Relaxed surfaces of Ta5C10Zr6O2 (P-3m1)

Miller indices refer to the conventional cell with roughly a = 3.3 Å, c = 30.0 Å. A slab's termination, or an adsorbate's site, needn't be the most stable one. Unless it was free, the lattice is the bulk crystal's, which may come from another functional.

A (0001) slab with F added as an adsorbate (40 C, 1 F, 8 O, 20 Ta and 24 Zr atoms), relaxed in r2SCAN with the first 48 atoms held:
93
Lattice="6.4792 0 0 -3.2396 5.6112 0 0 0 43.4071" pbc="T T F"
O 0 1.87 6.236
O 3.24 1.87 6.236
O -1.62 4.676 6.236
O 1.62 4.676 6.236
Zr 1.62 0.935 7.192
Zr 4.859 0.935 7.192
Zr 0 3.741 7.192
Zr 3.24 3.741 7.192
C 0 0 8.591
C 3.24 0 8.591
C -1.62 2.806 8.591
C 1.62 2.806 8.591
Ta 0 1.87 9.888
Ta 3.24 1.87 9.888
Ta -1.62 4.676 9.888
Ta 1.62 4.676 9.888
C 1.62 0.935 11.106
C 4.859 0.935 11.106
C 0 3.741 11.106
C 3.24 3.741 11.106
Zr 0 0 12.502
Zr 3.24 0 12.502
Zr -1.62 2.806 12.502
Zr 1.62 2.806 12.502
C 0 1.87 13.918
C 3.24 1.87 13.918
C -1.62 4.676 13.918
C 1.62 4.676 13.918
Ta 1.62 0.935 15.154
Ta 4.859 0.935 15.154
Ta 0 3.741 15.154
Ta 3.24 3.741 15.154
C 0 0 16.404
C 3.24 0 16.404
C -1.62 2.806 16.404
C 1.62 2.806 16.404
Zr 0 1.87 17.808
Zr 3.24 1.87 17.808
Zr -1.62 4.676 17.808
Zr 1.62 4.676 17.808
C 1.62 0.935 19.205
C 4.859 0.935 19.205
C 0 3.741 19.205
C 3.24 3.741 19.205
Ta 0 0 20.454
Ta 3.24 0 20.454
Ta -1.62 2.806 20.454
Ta 1.62 2.806 20.454
C 0 1.87 21.7
C 3.24 1.87 21.7
C -1.62 4.676 21.7
C 1.62 4.676 21.7
Zr 1.62 0.935 23.102
Zr 4.86 0.935 23.102
Zr 0 3.741 23.102
Zr 3.24 3.741 23.104
C 0 0.001 24.501
C 3.24 0 24.5
C -1.619 2.805 24.501
C 1.619 2.805 24.501
Ta 0 1.87 25.748
Ta 3.24 1.87 25.75
Ta -1.62 4.676 25.75
Ta 1.62 4.676 25.75
C 1.621 0.935 26.997
C 4.858 0.935 26.997
C 0 3.742 26.997
C 3.24 3.741 26.991
Zr 0 0.005 28.399
Zr 3.24 0 28.41
Zr -1.615 2.803 28.399
Zr 1.615 2.803 28.399
C 0 1.87 29.81
C 3.24 1.867 29.791
C -1.617 4.677 29.791
C 1.617 4.677 29.791
Ta 3.24 3.741 30.991
Ta 1.587 0.954 31.067
Ta 4.892 0.954 31.067
Ta 0 3.703 31.067
C 3.24 0 32.333
C 1.653 2.825 32.275
C 4.826 2.825 32.275
C 3.24 5.573 32.275
Zr 3.24 1.891 33.649
Zr -1.638 4.666 33.649
Zr 1.638 4.666 33.649
O 3.24 3.741 34.677
O 1.658 0.913 34.807
O 4.821 0.913 34.807
O 0 3.785 34.807
Zr 0 1.87 35.348
F 0 1.87 37.244

A (0001) slab (40 C, 8 O, 20 Ta and 24 Zr atoms), relaxed in r2SCAN with the first 48 atoms held:
92
Lattice="6.4792 0 0 -3.2396 5.6112 0 0 0 43.4071" pbc="T T F"
O 0 1.87 6.236
O 3.24 1.87 6.236
O -1.62 4.676 6.236
O 1.62 4.676 6.236
Zr 1.62 0.935 7.192
Zr 4.859 0.935 7.192
Zr 0 3.741 7.192
Zr 3.24 3.741 7.192
C 0 0 8.591
C 3.24 0 8.591
C -1.62 2.806 8.591
C 1.62 2.806 8.591
Ta 0 1.87 9.888
Ta 3.24 1.87 9.888
Ta -1.62 4.676 9.888
Ta 1.62 4.676 9.888
C 1.62 0.935 11.106
C 4.859 0.935 11.106
C 0 3.741 11.106
C 3.24 3.741 11.106
Zr 0 0 12.502
Zr 3.24 0 12.502
Zr -1.62 2.806 12.502
Zr 1.62 2.806 12.502
C 0 1.87 13.918
C 3.24 1.87 13.918
C -1.62 4.676 13.918
C 1.62 4.676 13.918
Ta 1.62 0.935 15.154
Ta 4.859 0.935 15.154
Ta 0 3.741 15.154
Ta 3.24 3.741 15.154
C 0 0 16.404
C 3.24 0 16.404
C -1.62 2.806 16.404
C 1.62 2.806 16.404
Zr 0 1.87 17.808
Zr 3.24 1.87 17.808
Zr -1.62 4.676 17.808
Zr 1.62 4.676 17.808
C 1.62 0.935 19.205
C 4.859 0.935 19.205
C 0 3.741 19.205
C 3.24 3.741 19.205
Ta 0 0 20.454
Ta 3.24 0 20.454
Ta -1.62 2.806 20.454
Ta 1.62 2.806 20.454
C 0 1.87 21.703
C 3.24 1.87 21.703
C -1.62 4.676 21.703
C 1.62 4.676 21.703
Zr 1.62 0.935 23.102
Zr 4.859 0.935 23.102
Zr 0 3.741 23.102
Zr 3.24 3.741 23.103
C 0 0 24.504
C 3.24 0 24.504
C -1.62 2.806 24.504
C 1.62 2.806 24.504
Ta 0 1.87 25.756
Ta 3.24 1.87 25.756
Ta -1.62 4.676 25.756
Ta 1.62 4.676 25.756
C 1.62 0.935 26.997
C 4.859 0.935 26.997
C 0 3.741 26.997
C 3.24 3.741 26.997
Zr 0 0 28.41
Zr 3.24 0 28.41
Zr -1.62 2.806 28.41
Zr 1.62 2.806 28.41
C 0 1.87 29.806
C 3.24 1.87 29.806
C -1.62 4.676 29.806
C 1.62 4.676 29.806
Ta 1.62 0.935 31.028
Ta 4.859 0.935 31.028
Ta 0 3.741 31.028
Ta 3.24 3.741 31.027
C 0 0 32.324
C 3.24 0 32.324
C -1.62 2.806 32.324
C 1.62 2.806 32.324
Zr 0 1.87 33.722
Zr 3.24 1.87 33.722
Zr -1.62 4.676 33.722
Zr 1.62 4.676 33.722
O 1.62 0.935 34.679
O 4.859 0.935 34.679
O 0 3.741 34.679
O 3.24 3.741 34.679
